Relaxed structures: Fm-3m TiN(100) on P-3m1 MgO2H2(0001)

7 cells of TiN(100) on 8 of MgO2H2(0001), with [011] along [11-20]; the film is strained by +4.2% and +3.2% in the plane and −1.3% along its normal. The learned potential PET-MAD placed the film on the substrate, for up to three pairs of terminations. DFT then relaxed up to 6 Å on each side of the interface, with the rest of the substrate held and the rest of the film rigid, and the same atoms of each slab alone.

The interface (64 H, 32 Mg, 42 N, 64 O and 42 Ti atoms), relaxed in r2SCAN+rVV10:
244
Lattice="3.1197 0 0 0 21.6142 0 0 0 43.2" pbc="T T F"
H 1.571 0.891 6.636
H 0.011 3.593 6.636
H 1.571 6.295 6.636
H 0.011 8.996 6.636
H 1.571 11.698 6.636
H 0.011 14.4 6.636
H 1.571 17.102 6.636
H 0.011 19.804 6.636
O 1.565 0.896 7.591
O 0.005 3.598 7.591
O 1.565 6.3 7.591
O 0.005 9.002 7.591
O 1.565 11.704 7.591
O 0.005 14.405 7.591
O 1.565 17.107 7.591
O 0.005 19.809 7.591
Mg 1.564 2.698 8.615
Mg 0.005 5.399 8.615
Mg 1.564 8.101 8.615
Mg 0.005 10.803 8.615
Mg 1.565 13.505 8.615
Mg 0.005 16.206 8.615
Mg 1.564 18.908 8.615
Mg 0.005 21.61 8.615
O 0.007 1.796 9.661
O 1.567 4.498 9.661
O 0.007 7.2 9.661
O 1.566 9.902 9.661
O 0.007 12.603 9.661
O 1.567 15.305 9.661
O 0.007 18.007 9.661
O 1.567 20.709 9.661
H 0.002 1.798 10.62
H 1.562 4.5 10.62
H 0.002 7.202 10.62
H 1.562 9.903 10.62
H 0.002 12.605 10.62
H 1.562 15.307 10.62
H 0.002 18.009 10.62
H 1.562 20.71 10.62
H 1.56 0.901 11.241
H 0 3.602 11.241
H 1.56 6.304 11.241
H 0 9.006 11.241
H 1.56 11.708 11.241
H 0 14.409 11.241
H 1.56 17.111 11.241
H 0 19.813 11.241
O 1.56 0.901 12.206
O 0 3.602 12.206
O 1.56 6.304 12.206
O 0 9.006 12.206
O 1.56 11.708 12.206
O 0 14.409 12.206
O 1.56 17.111 12.206
O 0 19.813 12.206
Mg 0 0 13.243
Mg 1.56 2.702 13.243
Mg 0 5.404 13.243
Mg 1.56 8.105 13.243
Mg 0 10.807 13.243
Mg 1.56 13.509 13.243
Mg 0 16.211 13.243
Mg 1.56 18.912 13.243
O 0 1.801 14.281
O 1.56 4.503 14.281
O 0 7.205 14.281
O 1.56 9.906 14.281
O 0 12.608 14.281
O 1.56 15.31 14.281
O 0 18.012 14.281
O 1.56 20.714 14.281
H 0 1.801 15.246
H 1.56 4.503 15.246
H 0 7.205 15.246
H 1.56 9.906 15.246
H 0 12.608 15.246
H 1.56 15.31 15.246
H 0 18.012 15.246
H 1.56 20.714 15.246
H 1.56 0.901 15.815
H 0 3.602 15.815
H 1.56 6.304 15.815
H 0 9.006 15.815
H 1.56 11.708 15.815
H 0 14.409 15.815
H 1.56 17.111 15.815
H 0 19.813 15.815
O 1.56 0.901 16.779
O 0 3.602 16.779
O 1.56 6.304 16.779
O 0 9.006 16.779
O 1.56 11.708 16.779
O 0 14.409 16.779
O 1.56 17.111 16.779
O 0 19.813 16.779
Mg 0 0 17.817
Mg 1.56 2.702 17.817
Mg 0 5.404 17.817
Mg 1.56 8.105 17.817
Mg 0 10.807 17.817
Mg 1.56 13.509 17.817
Mg 0 16.211 17.817
Mg 1.56 18.912 17.817
O 0 1.801 18.855
O 1.56 4.503 18.855
O 0 7.205 18.855
O 1.56 9.906 18.855
O 0 12.608 18.855
O 1.56 15.31 18.855
O 0 18.012 18.855
O 1.56 20.714 18.855
H 0.03 1.809 19.816
H 1.528 4.495 19.816
H 0.023 7.179 19.816
H 1.551 9.862 19.814
H 0.01 12.615 19.815
H 1.543 15.343 19.815
H 0.01 18.041 19.815
H 1.536 20.735 19.816
H 1.603 0.889 20.378
H 3.076 3.609 20.363
H 1.593 6.325 20.426
H 3.101 14.46 20.401
H 3.108 9 20.512
H 1.579 11.64 20.486
H 1.57 17.136 20.482
H 3.085 19.797 20.452
O 1.57 0.865 21.338
O 3.11 3.601 21.323
O 1.571 6.335 21.387
O 1.576 11.705 21.445
O 3.117 14.428 21.363
O 1.554 17.098 21.442
O 3.106 19.769 21.412
O 3.119 9.034 21.472
Mg 0.001 0.005 22.412
Mg 1.559 2.692 22.38
Mg 0.005 5.382 22.415
Mg 1.567 13.524 22.354
Mg 1.557 8.086 22.492
Mg 0.018 10.808 22.501
Mg 3.104 16.22 22.454
Mg 1.553 18.924 22.473
O 3.114 1.803 23.397
O 1.578 4.469 23.408
O 3.081 7.154 23.51
O 3.051 12.644 23.524
O 1.546 15.281 23.511
O 1.563 20.738 23.475
O 1.645 9.894 23.605
O 3.107 18.016 23.564
H 0.307 1.723 24.313
H 1.27 4.563 24.324
H 0.345 13.063 24.299
H 1.166 14.894 24.319
H 0.307 7.426 24.381
H 1.251 10.327 24.389
H 0.387 17.62 24.363
H 1.214 20.492 24.351
N 0.79 1.619 26.122
N 0.776 4.707 26.121
N 0.788 7.795 26.12
N 0.775 10.884 26.109
N 0.78 13.973 26.063
N 0.793 17.058 26.114
N 0.778 20.146 26.123
Ti 2.328 0.075 26.227
Ti 2.35 3.163 26.233
Ti 2.342 6.25 26.224
Ti 2.336 9.328 26.207
Ti 2.338 12.401 26.209
Ti 2.341 15.542 26.221
Ti 2.364 18.611 26.216
N 2.342 0.075 28.183
Ti 0.778 1.614 28.217
N 2.343 3.164 28.183
Ti 0.787 4.714 28.216
N 2.342 6.252 28.181
Ti 0.778 7.795 28.213
N 2.34 9.337 28.174
Ti 0.782 10.881 28.206
N 2.341 12.425 28.17
Ti 0.782 13.967 28.192
N 2.344 15.515 28.176
Ti 0.784 17.061 28.212
N 2.347 18.605 28.179
Ti 0.788 20.146 28.217
Ti 2.343 0.079 30.265
N 0.784 1.619 30.297
Ti 2.344 3.163 30.265
N 0.782 4.707 30.297
Ti 2.341 6.25 30.264
N 0.783 7.796 30.295
Ti 2.344 9.343 30.261
N 0.782 10.883 30.291
Ti 2.339 12.426 30.255
N 0.782 13.97 30.285
Ti 2.346 15.513 30.257
N 0.785 17.057 30.294
Ti 2.344 18.596 30.263
N 0.783 20.145 30.297
N 2.345 0.075 32.341
N 2.345 3.163 32.341
N 2.345 6.251 32.341
N 2.345 9.338 32.341
N 2.345 12.426 32.341
N 2.345 15.514 32.341
N 2.345 18.602 32.341
Ti 0.781 1.619 32.362
Ti 0.781 4.707 32.362
Ti 0.781 7.795 32.362
Ti 0.781 10.883 32.362
Ti 0.781 13.97 32.362
Ti 0.781 17.058 32.362
Ti 0.781 20.146 32.362
Ti 2.343 0.074 34.423
N 0.785 1.618 34.443
Ti 2.344 3.162 34.423
N 0.785 4.706 34.443
Ti 2.344 6.25 34.423
N 0.785 7.794 34.443
Ti 2.344 9.337 34.423
N 0.785 10.882 34.443
Ti 2.344 12.425 34.423
N 0.785 13.969 34.443
Ti 2.343 15.513 34.423
N 0.785 17.057 34.443
Ti 2.344 18.6 34.423
N 0.785 20.145 34.443
Ti 0.785 1.617 36.389
Ti 0.785 4.705 36.389
Ti 0.785 7.793 36.389
Ti 0.785 10.88 36.389
Ti 0.785 13.968 36.389
Ti 0.785 17.056 36.389
Ti 0.785 20.144 36.389
N 2.348 0.075 36.538
N 2.348 3.163 36.538
N 2.348 6.251 36.538
N 2.348 9.339 36.538
N 2.348 12.426 36.538
N 2.348 15.514 36.538
N 2.348 18.602 36.538

The strained slab of Fm-3m TiN(100) alone (42 N and 42 Ti atoms), relaxed in r2SCAN+rVV10:
84
Lattice="3.1197 0 0 0 21.6142 0 0 0 24" pbc="T T F"
N 0.785 1.618 6.778
N 0.785 4.706 6.779
N 0.785 7.794 6.778
N 0.785 10.881 6.779
N 0.785 13.969 6.778
N 0.785 17.057 6.779
N 0.785 20.145 6.778
Ti 2.344 0.074 6.924
Ti 2.345 3.161 6.924
Ti 2.345 6.25 6.924
Ti 2.344 9.337 6.924
Ti 2.345 12.425 6.924
Ti 2.344 15.512 6.924
Ti 2.345 18.6 6.924
N 2.345 0.074 8.869
Ti 0.785 1.619 8.904
N 2.345 3.162 8.869
Ti 0.785 4.707 8.904
N 2.345 6.25 8.87
Ti 0.785 7.792 8.904
N 2.345 9.338 8.869
Ti 0.785 10.883 8.904
N 2.345 12.425 8.87
Ti 0.785 13.967 8.904
N 2.345 15.513 8.869
Ti 0.785 17.058 8.904
N 2.345 18.601 8.87
Ti 0.785 20.143 8.904
Ti 2.345 0.075 10.953
N 0.785 1.618 10.985
Ti 2.345 3.161 10.953
N 0.785 4.706 10.985
Ti 2.345 6.251 10.953
N 0.785 7.794 10.985
Ti 2.345 9.338 10.953
N 0.785 10.881 10.985
Ti 2.345 12.426 10.953
N 0.785 13.97 10.985
Ti 2.345 15.513 10.953
N 0.785 17.057 10.985
Ti 2.344 18.601 10.953
N 0.785 20.145 10.985
N 2.347 0.075 13.032
N 2.347 3.162 13.032
N 2.347 6.25 13.032
N 2.347 9.338 13.032
N 2.347 12.426 13.032
N 2.347 15.513 13.032
N 2.347 18.601 13.032
Ti 0.783 1.619 13.052
Ti 0.783 4.707 13.052
Ti 0.783 7.794 13.052
Ti 0.783 10.882 13.052
Ti 0.783 13.97 13.052
Ti 0.783 17.058 13.052
Ti 0.783 20.145 13.052
Ti 2.345 0.074 15.113
N 0.787 1.618 15.133
Ti 2.345 3.161 15.113
N 0.787 4.706 15.133
Ti 2.345 6.249 15.113
N 0.787 7.794 15.133
Ti 2.345 9.337 15.113
N 0.787 10.881 15.133
Ti 2.345 12.425 15.113
N 0.787 13.969 15.133
Ti 2.345 15.512 15.113
N 0.787 17.057 15.133
Ti 2.345 18.6 15.113
N 0.787 20.145 15.133
Ti 0.787 1.617 17.08
Ti 0.787 4.705 17.08
Ti 0.787 7.792 17.08
Ti 0.787 10.88 17.08
Ti 0.787 13.968 17.08
Ti 0.787 17.056 17.08
Ti 0.787 20.143 17.08
N 2.35 0.075 17.229
N 2.35 3.163 17.229
N 2.35 6.251 17.229
N 2.35 9.338 17.229
N 2.35 12.426 17.229
N 2.35 15.514 17.229
N 2.35 18.602 17.229
